Crystal record: WPd2Pt6 (Immm)

WPd2Pt6 was modelled from WPt8 (I4/mmm; itself a constructed crystal) by replacing 25% of the Pt by Pd in an ordered pattern.

The geometry is from r2SCAN (VASP, 450 eV cutoff) under symmetry constraints. Values from PBEsol (VASP) and the machine-learned potential PET-OMAD-S follow a separate relaxation.

Computing times, on virtual CPUs of a shared Intel Xeon server
Method | k-points | One run
r2SCAN (VASP) | 9×9×9 | not given
r2SCAN (GPAW) | 9×9×9 | 15 min on 8 CPUs
PBEsol (VASP) | 9×9×9 | not given
mBEEF (VASP) | 9×9×9 | not given
PET-OMAD-S | n/a | under 1 s on 1 CPU
One run is the wall time to compute the 9-atom cell from scratch, at fixed geometry with those k-points, plus any analysis of its bands, orbitals and charges, which differs between methods.

The density of states is a broadened average over interpolated bands, and can be 20% or more from the value at the Fermi level itself.

The crystal is orthorhombic, Immm (No. 71), with a = 3.924 Å, b = 8.315 Å, c = 8.403 Å. Its sites are W 2a (0, 0, 0); Pt 8l (0, 0.338, 0.339), 4i (0, 0, 0.327); Pd 4g (0, 0.330, 0).

At 0 K, PET-OMAD-S finds no imaginary vibration in a supercell of 72 atoms. Its r2SCAN energy of mixing from WPt8 and WPd8 in the I4/mmm structure is −13 meV/atom.

Property | r2SCAN | PBEsol | PET-OMAD-S
Formation energy (eV/atom) | −0.196 | −0.207 | −0.222
Volume per atom (Å³) | 15.23 | 14.91 | 14.88
Bulk modulus (GPa) | n/a | n/a | 253
Density of states within 0.4 eV of E_F (states/eV per atom) | 0.83 | 0.86 | n/a

It has no band gap in r2SCAN, and the states at the Fermi level are mainly Pt d and Pd d.